Relaxed crystal structures

Nb7B2 (I4/mmm), relaxed in r2SCAN:
{"group": "I4/mmm", "cell": {"a": 3.464, "c": 23.262}, "sites": [["Nb", "2a", 0, 0, 0], ["Nb", "4d", 0, 0.5, 0.25], ["Nb", "4e", 0, 0, 0.1408], ["Nb", "4e", 0, 0, 0.433], ["B", "4e", 0, 0, 0.3292]]}

Nb7B2 (Cmmm), relaxed in r2SCAN:
{"group": "Cmmm", "cell": {"a": 3.209, "b": 25.568, "c": 3.308}, "sites": [["Nb", "2a", 0, 0, 0], ["Nb", "4j", 0, 0.4339, 0.5], ["Nb", "4i", 0, 0.1299, 0], ["Nb", "4j", 0, 0.3004, 0.5], ["B", "4i", 0, 0.2303, 0]]}

Nb7B2 (Pmmn), relaxed in r2SCAN:
{"group": "Pmmn", "origin": 2, "cell": {"a": 3.218, "b": 3.305, "c": 101.964}, "sites": [["Nb", "2a", 0.25, 0.25, 0.0089], ["Nb", "2b", 0.75, 0.25, 0.0338], ["Nb", "2b", 0.25, 0.75, 0.0517], ["Nb", "2a", 0.75, 0.75, 0.0765], ["Nb", "2a", 0.25, 0.25, 0.0944], ["Nb", "2b", 0.75, 0.25, 0.1192], ["Nb", "2b", 0.25, 0.75, 0.1371], ["Nb", "2a", 0.75, 0.75, 0.1621], ["Nb", "2a", 0.25, 0.25, 0.1796], ["Nb", "2a", 0.75, 0.75, 0.1957], ["Nb", "2a", 0.25, 0.25, 0.2122], ["Nb", "2a", 0.75, 0.75, 0.2287], ["Nb", "2a", 0.25, 0.25, 0.245], ["Nb", "2a", 0.75, 0.75, 0.2615], ["Nb", "2a", 0.25, 0.25, 0.2779], ["Nb", "2a", 0.75, 0.75, 0.2944], ["Nb", "2a", 0.25, 0.25, 0.3108], ["Nb", "2a", 0.75, 0.75, 0.3273], ["Nb", "2a", 0.25, 0.25, 0.3437], ["Nb", "2a", 0.75, 0.75, 0.3602], ["Nb", "2a", 0.25, 0.25, 0.3766], ["Nb", "2a", 0.75, 0.75, 0.3931], ["Nb", "2a", 0.25, 0.25, 0.4095], ["Nb", "2a", 0.75, 0.75, 0.426], ["Nb", "2a", 0.25, 0.25, 0.4424], ["Nb", "2a", 0.75, 0.75, 0.4589], ["Nb", "2a", 0.25, 0.25, 0.4753], ["Nb", "2a", 0.75, 0.75, 0.4918], ["B", "2a", 0.75, 0.75, 0.0163], ["B", "2b", 0.25, 0.75, 0.0264], ["B", "2b", 0.75, 0.25, 0.059], ["B", "2a", 0.25, 0.25, 0.0691], ["B", "2a", 0.75, 0.75, 0.1017], ["B", "2b", 0.25, 0.75, 0.1118], ["B", "2b", 0.75, 0.25, 0.1444], ["B", "2a", 0.25, 0.25, 0.1545]]}

Nb7B2 (Pmc21), relaxed in r2SCAN:
{"group": "Pmc2_1", "cell": {"a": 3.314, "b": 51.8, "c": 6.321}, "sites": [["Nb", "2a", 0, 0.0084, 0.1737], ["Nb", "2a", 0, 0.0512, 0.8186], ["Nb", "2a", 0, 0.068, 0.3185], ["Nb", "2a", 0, 0.1108, 0.6735], ["Nb", "2a", 0, 0.1275, 0.173], ["Nb", "2a", 0, 0.1706, 0.8191], ["Nb", "2a", 0, 0.1864, 0.3203], ["Nb", "2a", 0, 0.231, 0.662], ["Nb", "2a", 0, 0.2428, 0.1822], ["Nb", "2a", 0, 0.3035, 0.6761], ["Nb", "2a", 0, 0.3047, 0.1755], ["Nb", "2a", 0, 0.3693, 0.6869], ["Nb", "2a", 0, 0.3693, 0.1866], ["Nb", "2a", 0, 0.4345, 0.6778], ["Nb", "2a", 0, 0.4346, 0.1777], ["Nb", "2a", 0, 0.5001, 0.1666], ["Nb", "2b", 0.5, 0.0298, 0.4961], ["Nb", "2b", 0.5, 0.0894, -0.0041], ["Nb", "2b", 0.5, 0.1489, 0.4966], ["Nb", "2b", 0.5, 0.2086, -0.006], ["Nb", "2b", 0.5, 0.2707, 0.4275], ["Nb", "2b", 0.5, 0.2723, 0.9113], ["Nb", "2b", 0.5, 0.3364, 0.4329], ["Nb", "2b", 0.5, 0.3366, 0.9338], ["Nb", "2b", 0.5, 0.4018, 0.4351], ["Nb", "2b", 0.5, 0.4019, 0.9349], ["Nb", "2b", 0.5, 0.4673, 0.4199], ["Nb", "2b", 0.5, 0.4674, 0.9201], ["B", "2b", 0.5, 0.0172, 0.8914], ["B", "2b", 0.5, 0.0424, 0.1009], ["B", "2b", 0.5, 0.0768, 0.6005], ["B", "2b", 0.5, 0.1019, 0.3911], ["B", "2b", 0.5, 0.1365, 0.8915], ["B", "2b", 0.5, 0.1615, 0.1008], ["B", "2b", 0.5, 0.1968, 0.6042], ["B", "2b", 0.5, 0.2206, 0.3934]]}

Nb7B2 (Pmma), relaxed in r2SCAN:
{"group": "Pmma", "cell": {"a": 8.849, "b": 3.314, "c": 37.079}, "sites": [["Nb", "2e", 0.25, 0, 0.0168], ["Nb", "4i", 0.9283, 0, 0.0589], ["Nb", "2e", 0.25, 0, 0.1006], ["Nb", "2e", 0.75, 0, 0.1353], ["Nb", "4i", 0.0691, 0, 0.1757], ["Nb", "2e", 0.25, 0, 0.2452], ["Nb", "2e", 0.75, 0, 0.2206], ["Nb", "4i", 0.9901, 0, 0.3025], ["Nb", "2e", 0.25, 0, 0.3689], ["Nb", "2e", 0.75, 0, 0.369], ["Nb", "4i", -0.0007, 0, 0.4342], ["Nb", "2e", 0.25, 0, 0.4995], ["Nb", "2b", 0, 0.5, 0], ["Nb", "4j", -0.0015, 0.5, 0.1178], ["Nb", "4j", 0.0052, 0.5, 0.2372], ["Nb", "2f", 0.25, 0.5, 0.3078], ["Nb", "2f", 0.75, 0.5, 0.2993], ["Nb", "4j", -0.0081, 0.5, 0.3681], ["Nb", "2f", 0.25, 0.5, 0.4338], ["Nb", "2f", 0.75, 0.5, 0.4351], ["Nb", "2d", 0, 0.5, 0.5], ["B", "4j", 0.1448, 0.5, 0.0588], ["B", "2f", 0.75, 0.5, 0.0342], ["B", "2f", 0.75, 0.5, 0.0839], ["B", "2f", 0.25, 0.5, 0.1506], ["B", "2f", 0.25, 0.5, 0.199], ["B", "4j", 0.6459, 0.5, 0.1783]]}

Nb7B2 (P4/m), relaxed in r2SCAN:
{"group": "P4/m", "cell": {"a": 12.824, "c": 3.321}, "sites": [["Nb", "1b", 0, 0, 0.5], ["Nb", "4j", 0.0757, 0.1593, 0], ["Nb", "4j", 0.3249, 0.108, 0], ["Nb", "4j", 0.1217, 0.3947, 0], ["Nb", "4j", 0.3667, 0.3782, 0], ["Nb", "2f", 0, 0.5, 0.5], ["Nb", "4k", 0.2262, 0.2611, 0.5], ["Nb", "4k", 0.4767, 0.2513, 0.5], ["Nb", "1d", 0.5, 0.5, 0.5], ["B", "4k", 0.1901, 0.0666, 0.5], ["B", "4k", 0.295, 0.972, 0.5]]}

Nb7B2 (P4/mbm), relaxed in r2SCAN:
{"group": "P4/mbm", "cell": {"a": 6.332, "c": 27.153}, "sites": [["Nb", "4g", 0.1787, 0.6787, 0], ["Nb", "4e", 0, 0, 0.0599], ["Nb", "8k", 0.1791, 0.6791, 0.1195], ["Nb", "4e", 0, 0, 0.1804], ["Nb", "8k", 0.1919, 0.6919, 0.2383], ["Nb", "4e", 0, 0, 0.3055], ["Nb", "4f", 0, 0.5, 0.3148], ["Nb", "8k", 0.2432, 0.7432, 0.3735], ["Nb", "4e", 0, 0, 0.4357], ["Nb", "4f", 0, 0.5, 0.436], ["Nb", "4h", 0.2473, 0.7473, 0.5], ["B", "8k", 0.3949, 0.8949, 0.0601], ["B", "8k", 0.3974, 0.8974, 0.1807]]}

Nb7B2 (Pmmn), relaxed in r2SCAN:
{"group": "Pmmn", "origin": 2, "cell": {"a": 3.218, "b": 3.306, "c": 51.008}, "sites": [["Nb", "2a", 0.25, 0.25, 0.0164], ["Nb", "2a", 0.25, 0.25, 0.0822], ["Nb", "2a", 0.25, 0.25, 0.148], ["Nb", "2a", 0.25, 0.25, 0.2136], ["Nb", "2a", 0.25, 0.25, 0.2796], ["Nb", "2a", 0.25, 0.25, 0.3468], ["Nb", "2a", 0.25, 0.25, 0.5178], ["Nb", "2a", 0.25, 0.25, 0.6883], ["Nb", "2a", 0.25, 0.25, 0.7534], ["Nb", "2a", 0.25, 0.25, 0.819], ["Nb", "2a", 0.25, 0.25, 0.8849], ["Nb", "2a", 0.25, 0.25, 0.9507], ["Nb", "2b", 0.25, 0.75, 0.4325], ["Nb", "2b", 0.25, 0.75, 0.6032], ["B", "2a", 0.25, 0.25, 0.4674], ["B", "2a", 0.25, 0.25, 0.638], ["B", "2b", 0.25, 0.75, 0.382], ["B", "2b", 0.25, 0.75, 0.5528]]}
